Relaxed structures from a DFT study of an O vacancy near the interface of amorphous SiO2 on amorphous InGaZnO4 (model 2)

They can include metastable forms and reference structures, such as a clean host or a free molecule. Learned potentials proposed many of the starting structures, and made any amorphous part.

A periodic cell (Ga20In20O149Si35Zn20), relaxed in HSE06:
244
Lattice="11 0 0 0 11 0 0 0 26.7144" pbc="T T T"
O 7.009 1.404 0.145
In 0.062 9.059 0.068
Zn 9.063 1.168 0.201
O 3.608 9.056 0.157
O 7.276 3.893 0.497
Zn 10.769 3.53 0.587
O 6.723 6.839 0.693
Zn 5.944 0.077 0.924
O 6.897 9.427 0.873
O 9.804 10.574 0.958
Ga 2.612 10.537 1.107
Zn 2.737 7.582 1.236
O 9.854 7.893 1.338
O 9.576 2.42 1.738
Zn 2.397 2.568 1.716
O 4.035 6.25 1.668
O 4.299 0.049 1.784
O 1.521 9.197 1.807
O 1.059 4.091 1.986
O 9.118 5.349 1.997
O 1.697 0.861 2.149
In 8.582 9.258 2.246
Zn 10.802 6.562 2.285
Zn 10.623 0.755 2.416
In 7.963 3.453 2.555
In 5.791 6.671 2.562
O 1.576 6.855 2.926
O 3.552 3.329 2.99
In 2.915 5.264 3.139
O 6.687 2.039 3.359
O 7.54 7.66 3.388
Ga 4.647 10.279 3.457
O 9.013 10.839 3.511
O 6.833 5.095 3.586
Ga 1.721 8.618 3.622
Ga 8.572 6.013 3.74
O 3.629 8.765 3.661
O 6.451 10.221 3.722
In 0.132 3.623 3.768
Zn 4.889 2.393 3.985
O 0.212 1.662 4.201
Zn 1.987 0.854 4.257
O 9.219 4.095 4.331
O 10.153 6.744 4.335
Ga 7.451 0.693 4.39
O 4.515 6.267 4.374
O 3.948 0.623 4.499
O 1.005 10.038 4.609
O 1.62 4.676 4.996
Zn 10.153 0.113 5.135
Zn 7.005 8.709 5.065
Ga 5.827 5.178 5.27
Ga 3.823 7.733 5.405
O 4.674 3.674 5.538
O 1.906 7.832 5.502
O 8.7 1.38 5.616
O 5.121 9.037 5.898
Ga 2.859 3.641 6.003
In 0.377 6.376 5.979
O 6.748 6.795 6.032
O 8.424 9.613 6.055
O 6.242 0.993 6.224
O 2.385 1.862 6.158
In 9.08 3.288 6.355
O 7.127 4.288 6.352
In 4.44 0.031 6.498
Ga 1.198 9.545 6.454
O 0.096 0.04 6.902
O 9.631 5.383 6.974
O 4.121 6.718 6.989
Zn 6.207 2.759 7.215
Ga 7.832 5.881 7.224
Zn 7.931 0.454 7.272
Ga 0.943 1.602 7.323
O 2.798 9.93 7.269
O 10.927 3.123 7.363
Zn 5.684 7.798 7.449
O 10.973 8.399 7.433
Ga 9.15 8.899 7.543
O 2.944 4.088 7.768
O 1.283 6.168 7.941
O 8.045 2.343 8.064
Ga 3.108 5.877 8.227
O 8.32 7.451 8.29
Zn 10.909 4.746 8.506
O 4.504 0.668 8.601
Zn 3.479 2.488 8.716
O 8.441 10.166 8.749
O 7.115 5.418 8.93
O 5.547 8.935 8.913
O 1.798 1.533 8.97
O 5.405 3.116 8.962
Ga 0.704 7.741 9.147
In 3.636 9.765 9.184
O 2.573 7.889 9.611
Ga 8.581 2.662 9.785
O 4.158 5.772 9.768
Ga 8.65 6.163 9.767
O 10.536 6.457 9.807
O 10.012 1.512 9.892
Ga 5.68 4.702 9.87
O 9.338 4.334 10.125
Zn 9.852 10.607 10.075
In 7.107 9.106 10.222
Ga 0.693 2.024 10.321
O 0.228 9.226 10.278
In 5.386 1.385 10.409
O 1.115 3.792 10.724
O 7.377 1.941 10.979
Ga 3.576 7.126 11.079
O 8.029 7.295 11.105
O 3.407 10.603 11.065
O 4.129 2.906 11.22
Zn 10.793 5.109 11.378
O 6.068 10.616 11.394
O 6.322 4.803 11.608
O 5.251 7.913 11.567
O 8.697 9.882 11.553
Ga 2.704 3.961 11.7
O 0.822 0.941 11.769
In 1.523 9.97 11.769
O 2.84 5.766 12.128
In 9.604 8.151 12.411
In 7.622 0.527 12.532
O 2.765 8.366 12.458
O 10.831 6.497 12.642
In 6.566 6.6 12.56
In 4.519 9.65 12.63
Zn 5.419 3.526 12.831
Zn 1.562 6.959 13.299
O 6.043 1.803 13.438
O 2.335 3.482 13.424
O 0.223 9.154 13.379
In 1.198 1.826 13.574
O 8.127 7.359 13.8
O 1.97 10.916 13.972
O 10.493 2.879 14.067
In 3.829 5.007 14.227
O 5.329 6.856 14.214
O 8.455 10.832 14.215
O 5.255 10.518 14.319
Si 0.901 9.922 14.66
Si 5.433 1.053 14.769
O 2.464 6.527 15.041
O 3.96 1.681 15.224
Si 8.277 7.513 15.416
O 10.786 10.793 15.444
Si 9.22 10.327 15.506
O 9.311 8.714 15.65
Si 10.597 2.958 15.651
O 1.591 8.9 15.681
O 1.277 2.419 15.822
Si 5.388 7.317 15.75
O 6.547 1.37 15.931
O 4.177 8.353 16.005
O 8.867 6.174 16.066
Si 2.656 7.769 16.083
O 6.853 7.864 16.113
O 9.255 2.207 16.204
Si 2.899 2.423 16.197
O 3.516 3.944 16.379
O 10.638 4.344 16.487
O 5.029 6.018 16.679
Si 7.952 1.376 16.759
O 8.503 10.865 16.856
Si 9.569 5.312 17.229
Si 4.61 4.648 17.398
O 2.94 1.719 17.624
O 5.934 3.789 17.636
O 2.425 7.42 17.641
O 8.438 4.488 18.009
O 7.645 1.98 18.227
O 10.31 6.263 18.296
O 0.608 0.76 18.527
Si 7.268 3.517 18.519
O 3.863 4.805 18.792
Si 1.922 1.691 18.86
Si 2.491 7.878 19.185
O 1.418 3.167 19.276
O 2.872 9.429 19.42
O 9.825 9.712 19.401
Si 10.78 0 19.701
Si 10.78 6.537 19.819
O 1.07 7.491 19.822
O 2.838 1.026 20.012
O 3.598 7.063 20.014
O 7.048 3.771 20.08
Si 3.818 5.496 20.248
O 9.854 1.093 20.472
O 0.092 5.098 20.516
Si 2.514 10.538 20.55
O 9.68 7.4 20.642
Si 1.255 3.979 20.674
O 0.923 10.484 20.734
Si 9.267 8.955 20.758
O 2.625 4.757 21.043
O 5.2 5.391 21.021
O 7.679 9.037 21.09
Si 6.427 4.437 21.406
O 0.982 2.839 21.788
Si 9.37 0.576 21.934
O 9.799 9.967 21.972
O 3.21 10.368 21.963
O 7.756 0.524 22.071
O 7.493 5.353 22.159
O 5.833 3.232 22.285
O 5.655 9.848 22.419
Si 7.238 9.987 22.354
O 10.056 1.528 23.034
Si 4.372 10.579 23.038
Si 0.496 2.265 23.209
O 4.784 1.097 23.36
O 9.73 4.995 23.368
O 8.823 7.365 23.354
Si 8.329 5.815 23.456
Si 5.274 2.598 23.628
O 7.847 9.67 23.829
O 1.43 1.214 24.031
O 3.954 3.371 24.204
O 0.562 3.495 24.235
O 1.022 6.018 24.287
Si 8.914 8.588 24.408
O 3.872 9.905 24.402
Si 10.859 4.909 24.489
O 6.441 2.73 24.75
O 7.582 5.519 24.824
O 3.303 7.328 24.831
O 10.346 9.098 24.856
Si 2.122 6.38 25.413
O 5.652 8.347 25.437
Si 4.062 8.652 25.386
Si 1.256 1.27 25.658
Si 3.493 3.528 25.736
O 8.23 8.026 25.801
O 10.273 4.926 26.016
O 2.796 4.963 25.951
O 10.839 1.841 26.172
O 2.418 2.366 26.263
O 1.592 10.816 26.267
Si 6.383 2.849 26.366
Si 6.801 8.195 26.532
O 1.37 7.166 26.6
O 4.79 3.164 26.679
In 8.378 5.689 26.71

A periodic cell (Ga40In40O299Si70Zn40, charge +2), relaxed in HSE06:
489
Lattice="11 11 0 -11 11 0 0 0 26.7144" pbc="T T T"
In -2.645 5.681 0.004
In -2.665 16.689 0.034
O -7.439 9.048 0.141
In 0.018 9.036 0.056
O 3.563 9.061 0.147
In 0 20.048 0.061
Zn -1.988 12.148 0.201
Zn 9.012 12.158 0.189
O -4.045 12.401 0.155
O 6.962 12.416 0.159
O -3.764 3.905 0.536
O -3.787 14.902 0.537
Zn -0.274 3.509 0.593
Zn -0.286 14.514 0.606
O -4.277 6.835 0.728
O 6.717 6.875 0.718
O -4.152 9.418 0.866
O 6.828 9.441 0.921
Zn -5.126 11.058 0.892
Zn 5.881 11.093 0.92
O -1.235 10.553 0.962
O 9.744 10.565 0.963
Ga -8.447 10.524 1.067
Ga 2.564 10.534 1.104
Zn 2.697 7.586 1.231
Zn 2.692 18.573 1.229
O -1.196 7.864 1.335
O -1.191 18.883 1.357
Zn 2.343 2.586 1.695
O 3.988 6.262 1.703
O -1.493 13.401 1.743
Zn 2.347 13.584 1.726
O 3.995 17.265 1.72
O -1.467 2.409 1.76
O 1.478 9.188 1.804
O -6.771 11.041 1.77
O 4.246 11.04 1.802
O 1.482 20.19 1.809
O 0.995 4.095 2.006
O -1.935 5.341 2.045
O 0.993 15.092 2.016
O -1.934 16.345 2.028
O -9.382 11.866 2.105
In -2.465 9.233 2.236
O 1.652 11.865 2.153
Zn -0.252 6.532 2.294
In 8.534 9.256 2.257
Zn -0.247 17.53 2.284
Zn -0.442 0.756 2.402
Zn -0.419 11.755 2.396
In -3.076 3.452 2.58
In -5.239 6.654 2.59
In 5.747 6.688 2.571
In -3.094 14.442 2.57
O 1.511 6.848 2.943
O 1.519 17.839 2.939
O -7.538 14.332 3.017
O 3.487 14.338 3.023
In 2.861 5.279 3.176
In 2.875 16.275 3.194
O -3.522 7.656 3.436
O 7.482 7.669 3.424
Ga -6.449 10.277 3.441
O -4.396 13.049 3.38
O 6.637 13.054 3.398
Ga 4.585 10.285 3.477
O -2.078 10.816 3.507
O 8.974 10.853 3.519
Ga 1.65 8.608 3.621
O -4.229 16.106 3.608
Ga 1.647 19.593 3.621
O -4.213 5.09 3.657
O -7.458 8.771 3.731
O 3.551 8.781 3.72
O -4.66 10.206 3.749
In 0.095 3.625 3.799
Ga -2.48 6.009 3.784
O 6.387 10.229 3.772
In 0.094 14.625 3.809
Ga -2.484 17.019 3.753
Zn -6.192 13.412 4.005
Zn 4.833 13.411 4.018
Zn -9.077 11.778 4.124
Zn 1.933 11.848 4.242
O 0.152 12.652 4.203
O 0.231 1.668 4.271
O -1.838 15.08 4.337
O -1.819 4.072 4.381
O 4.436 6.286 4.42
O -0.917 6.731 4.405
Ga -3.636 11.67 4.367
Ga 7.413 11.692 4.388
O 4.46 17.27 4.442
O -0.908 17.73 4.372
O -7.173 11.631 4.477
O 3.893 11.639 4.512
O 0.934 10.028 4.597
O 0.927 21.009 4.611
O 1.543 4.678 5.063
Zn -4.115 8.692 5.085
Zn 6.906 8.71 5.09
Zn -0.913 11.117 5.099
Zn 10.126 11.14 5.141
O 1.552 15.683 5.07
Ga -5.245 16.185 5.273
Ga 5.774 16.158 5.333
Ga -7.266 7.719 5.464
Ga 3.725 7.749 5.454
O 1.799 7.809 5.541
O 1.808 18.799 5.543
O -2.396 12.343 5.607
O 8.647 12.368 5.641
O -6.402 14.695 5.575
O 4.605 14.676 5.587
O -5.959 9.016 5.97
O 5.044 9.046 5.953
In 0.289 17.362 6.038
Ga 2.793 3.701 6.082
In 0.256 6.388 6.087
O 6.637 6.779 6.092
O -2.719 9.582 6.093
O 8.357 9.592 6.05
Ga 2.802 14.644 6.077
O -4.348 6.742 6.164
O -4.862 11.984 6.217
O 2.329 12.856 6.181
O 6.184 11.998 6.303
In -2.021 14.256 6.314
O -3.939 15.272 6.348
In -1.965 3.276 6.387
O -3.936 4.248 6.444
Ga 1.1 9.52 6.439
O -8.478 12.881 6.448
In -6.688 11.043 6.47
In 4.344 11.075 6.517
Ga 1.128 20.507 6.454
O -10.941 11.02 6.926
O -0.014 11.004 6.88
O -1.447 16.38 7.017
O -1.439 5.345 7.118
O 3.955 6.767 7.076
O 3.958 17.743 7.092
Zn -3.169 11.411 7.238
Zn -4.875 13.738 7.174
Ga -3.257 16.846 7.242
O -8.284 9.884 7.284
O 2.701 9.917 7.252
Zn 7.878 11.44 7.264
Ga 0.86 12.551 7.292
Zn 6.175 13.717 7.324
O -0.17 14.065 7.272
Ga 0.933 1.545 7.401
O -0.099 3.052 7.369
Ga -3.256 5.818 7.354
O -0.136 8.356 7.41
Zn -5.426 7.784 7.505
Zn 5.57 7.793 7.478
Ga -1.948 8.858 7.546
O -0.088 19.369 7.464
Ga -1.899 19.871 7.511
O 2.794 4.199 7.842
O 2.863 15.111 7.843
O -3.017 13.329 8.067
O 8.072 13.328 8.147
O 1.052 6.165 8.181
O 1.091 17.125 8.162
O -2.767 18.455 8.299
Ga 2.948 5.987 8.366
O -2.779 7.437 8.382
Zn -0.154 15.598 8.448
Ga 2.978 16.905 8.361
Zn -7.602 13.454 8.525
Zn -0.065 4.581 8.574
O -6.564 11.563 8.561
O 4.381 11.664 8.607
O -2.606 10.163 8.749
O 8.453 10.177 8.721
Zn 3.327 13.508 8.844
O -5.717 14.078 8.901
O 5.439 8.848 9.012
O 1.603 12.555 8.966
O -3.937 16.368 8.959
O -3.809 5.29 9.113
O -5.555 8.76 9.091
O -9.245 12.542 9.085
O 5.448 14.068 9.094
Ga 0.627 7.847 9.207
In -7.451 9.688 9.186
In 3.52 9.742 9.156
Ga 0.662 18.82 9.226
O 2.557 7.783 9.612
O 2.568 18.782 9.651
Ga -2.366 2.745 9.822
Ga -2.48 13.737 9.754
Ga -5.417 15.661 9.828
Ga -2.412 17.234 9.76
O 4.053 5.702 9.882
Ga -2.274 6.207 9.859
Zn 9.94 10.64 9.949
Ga 5.651 15.681 9.949
O 4.074 16.687 9.895
O 0.53 9.613 9.951
Zn -1.118 10.643 9.952
O -1.592 15.452 9.988
O -0.975 1.568 10.068
In 7.12 9.118 10.127
O -1.098 12.592 10.097
O 0.52 20.53 10.125
O -1.454 4.417 10.166
In -3.852 9 10.213
O -0.662 17.952 10.208
O -0.688 7.136 10.264
In -5.743 12.234 10.33
Ga 0.635 13.113 10.381
Ga 0.726 2.083 10.473
In 5.215 12.366 10.464
O 1.074 14.891 10.812
O 1.189 3.833 10.904
O 3.617 13.645 10.852
O 3.436 10.612 11.048
O -3.735 13.075 10.992
O -7.461 10.667 11.069
O -3.158 18.304 11.091
Ga 3.546 7.101 11.162
O -3.146 7.17 11.195
O 7.451 13.167 11.174
Ga 3.61 18.14 11.179
O -4.833 10.584 11.344
O 6.103 10.65 11.299
O -6.692 13.885 11.278
O 8.783 9.848 11.426
Zn -0.21 16.195 11.408
O -2.188 9.786 11.48
Ga 2.779 15.034 11.611
O -4.735 15.862 11.592
Ga 2.867 3.94 11.699
In 1.497 10.093 11.719
O 5.167 7.882 11.791
In -9.394 10.188 11.824
O 0.852 12.073 11.838
O 5.922 15.731 11.789
O -5.76 7.818 11.862
O 0.906 1.142 12
Zn -0.336 4.621 12.019
In -1.39 19.058 12.217
O 3.033 5.711 12.339
In -1.379 7.948 12.288
Zn -4.956 14.177 12.329
O 2.867 16.791 12.27
O 2.651 8.36 12.383
O -8.244 8.451 12.429
In -3.246 11.447 12.419
In 7.684 11.447 12.394
In 6.537 6.596 12.629
In 4.445 9.671 12.611
In -6.397 9.677 12.664
In -4.403 6.431 12.75
Zn 6.863 14.349 12.769
O -0.236 17.433 12.8
O -0.219 6.314 12.858
Zn 1.433 7.093 13.295
O 0.246 9.094 13.324
Zn 1.392 18.265 13.291
O 0.245 20.114 13.323
O 5.97 12.755 13.386
O 2.731 14.486 13.407
O 2.66 3.413 13.458
O -4.644 12.816 13.518
O -0.602 3.259 13.599
In 1.396 12.907 13.603
O -2.846 18.357 13.742
O -2.927 4.449 13.773
O -2.914 7.423 13.825
O 2.034 10.9 13.84
In 1.135 1.987 13.881
O -8.998 10.91 13.965
O -0.254 14.117 13.993
O 8.234 10.704 14.125
O -2.426 11.044 14.187
O -5.446 10.505 14.26
O 5.072 10.51 14.297
In 3.374 16.207 14.289
In 3.444 5.045 14.38
O 5.365 6.074 14.399
O -5.808 6.265 14.438
Si 0.96 9.927 14.555
Si 0.849 20.99 14.592
Si -1.767 3.737 14.667
Si 5.293 12.042 14.694
Si -5.265 12.016 14.801
O 2.208 6.517 15.111
O 10.677 10.962 15.145
O 3.838 12.718 15.144
O 2.094 17.624 15.102
O -0.1 10.843 15.338
O -6.721 12.569 15.26
Si -2.688 18.571 15.349
O -2.461 2.462 15.431
Si -2.9 7.731 15.417
Si 9.147 10.427 15.385
Si -1.679 10.455 15.448
O 4.205 8.119 15.599
O -1.779 8.854 15.601
O 1.677 8.979 15.625
Si -0.283 14.161 15.584
O 1.719 2.427 15.749
Si 5.417 7.064 15.727
Si -5.784 7.282 15.744
O -7.025 8.315 15.667
O -1.742 19.83 15.653
O -4.434 8.125 15.804
O 1.362 13.573 15.806
O 1.391 20.035 15.765
O -1.07 4.608 15.871
O 6.802 7.832 15.879
Si 2.666 7.795 16.023
O 6.237 12.276 15.986
O -4.243 12.402 16.009
O -1.61 13.38 16.096
O -2.081 17.29 16.085
Si 2.456 18.885 16.086
O 3.927 3.928 16.229
Si -7.769 13.355 16.184
Si 2.962 13.547 16.198
O 3.663 15.084 16.241
O -2.577 6.557 16.441
Si 7.743 12.538 16.508
O -0.251 15.522 16.451
O 8.55 11.153 16.684
Si -2.82 12.506 16.777
O -2.23 11.019 16.858
O 5.136 6.107 16.984
O -6.07 6.284 16.985
Si -1.606 5.48 17.132
Si -1.324 16.455 17.237
Si 4.64 15.772 17.439
Si -6.233 15.629 17.486
O 2.629 7.568 17.595
O 6.014 14.989 17.572
O -7.783 12.851 17.701
O 3.016 12.944 17.657
O 2.424 18.583 17.652
O -4.905 14.83 17.824
O 7.706 13.146 17.998
O -0.501 6.201 18.072
O -2.42 15.619 18.055
O -2.496 4.621 18.154
O -3.074 13.093 18.253
O -0.559 17.404 18.283
O 0.762 0.772 18.46
O 0.68 11.809 18.461
Si 7.31 14.616 18.495
Si -3.514 14.592 18.626
O 3.786 4.705 18.731
Si -8.945 12.74 18.817
O 3.816 15.697 18.792
Si 1.954 12.77 18.86
O 1.46 3.175 19.249
Si 2.594 7.909 19.171
Si 2.554 18.936 19.226
O -1.137 9.748 19.293
O 1.382 14.209 19.306
O -1.11 20.784 19.334
O 3.008 9.438 19.472
O -8.02 9.462 19.496
Si -0.154 6.536 19.635
Si -0.169 11.02 19.615
Si 10.866 11.068 19.63
O 1.125 7.514 19.672
Si -0.163 17.621 19.841
O 3.675 18.029 19.922
O 1.158 18.534 19.903
O 3.648 7.007 19.968
O -8.089 12.074 20.021
O 2.878 12.064 19.974
O 7.015 14.682 20.062
Si 3.83 5.431 20.184
O -3.681 14.772 20.202
Si 3.816 16.466 20.229
O -1.077 1.163 20.385
O 0.139 5.134 20.407
O -1.297 7.396 20.414
O -1.081 12.1 20.416
Si 2.565 10.579 20.535
O 0.079 16.161 20.522
Si 1.273 3.995 20.633
Si -1.704 8.948 20.627
O 0.971 10.477 20.636
Si -8.436 10.603 20.576
O -1.282 18.489 20.619
O -10.031 10.537 20.699
Si 1.227 15.028 20.701
Si -1.7 20.047 20.695
O 5.268 5.282 20.828
O 2.65 4.753 21.036
O -3.291 9.009 20.991
O 7.707 9.114 21.016
O 5.207 16.339 20.974
O 2.605 15.803 21.054
Si -4.512 15.437 21.418
Si 6.418 15.378 21.393
O 0.979 2.895 21.778
Si 9.388 11.655 21.84
O 0.964 13.891 21.815
O -1.164 9.931 21.863
O 9.821 10.052 21.908
Si -1.597 11.541 21.855
O -7.789 10.448 22.013
O 3.201 10.472 21.979
O -3.212 11.486 21.968
O 7.77 11.595 21.96
O -3.519 5.291 22.151
O -3.605 16.463 22.226
O -5.332 9.845 22.339
Si -3.742 9.957 22.258
Si 7.251 10.065 22.277
O -5.144 14.25 22.296
O 5.797 14.2 22.288
O 5.664 9.917 22.352
O -0.966 1.6 22.97
Si -6.573 10.588 23.036
Si 4.386 10.599 23.041
O -0.942 12.478 22.987
Si 0.483 2.3 23.185
Si 0.459 13.268 23.21
O -2.191 7.322 23.327
O -1.293 4.95 23.377
O -6.115 12.086 23.392
O -1.357 16.03 23.405
O -2.209 18.429 23.372
Si -2.692 5.776 23.45
O 4.803 12.09 23.464
Si -2.73 16.896 23.503
Si -5.703 13.612 23.639
O -3.147 9.639 23.74
Si 5.258 13.61 23.66
O 7.85 9.761 23.762
O -9.619 12.216 24.011
O 1.409 12.241 24.045
O -7.059 14.341 24.197
O 3.927 14.381 24.218
O 0.564 3.498 24.254
O 0.979 6.024 24.296
O 0.449 14.482 24.253
O 0.96 17 24.299
Si -2.113 8.557 24.371
O -7.065 9.904 24.4
O 3.866 9.865 24.364
Si -2.121 19.675 24.398
Si -0.166 4.899 24.5
Si -0.218 15.91 24.511
O -3.436 5.51 24.828
O 3.276 7.311 24.841
O -0.685 9.066 24.842
O -4.556 13.793 24.776
O 6.425 13.787 24.775
O 3.228 18.343 24.807
O -0.679 20.163 24.846
O -3.471 16.62 24.878
Si 2.09 6.369 25.415
Si -6.97 8.636 25.374
Si 4.033 8.642 25.382
Si 2.068 17.381 25.408
O -5.397 8.268 25.454
O 5.622 8.348 25.455
Si 1.201 1.266 25.635
Si 3.455 3.509 25.721
Si 1.221 12.281 25.668
Si 3.458 14.541 25.748
O -2.815 8.031 25.773
O -2.802 19.155 25.807
O 2.764 4.946 25.941
O -0.757 4.915 26.032
O -0.782 15.924 26.049
O 2.765 15.979 25.957
O -0.215 1.832 26.172
O -9.461 10.809 26.241
O -0.201 12.83 26.199
O 1.558 10.822 26.266
O -8.631 13.356 26.255
O 2.375 13.386 26.281
Si -4.662 13.855 26.39
Si 6.345 13.87 26.389
Si -4.231 8.173 26.532
Si 6.773 8.229 26.547
O 1.337 7.151 26.608
O 1.32 18.163 26.604
O -6.261 14.143 26.685
O 4.75 14.176 26.699
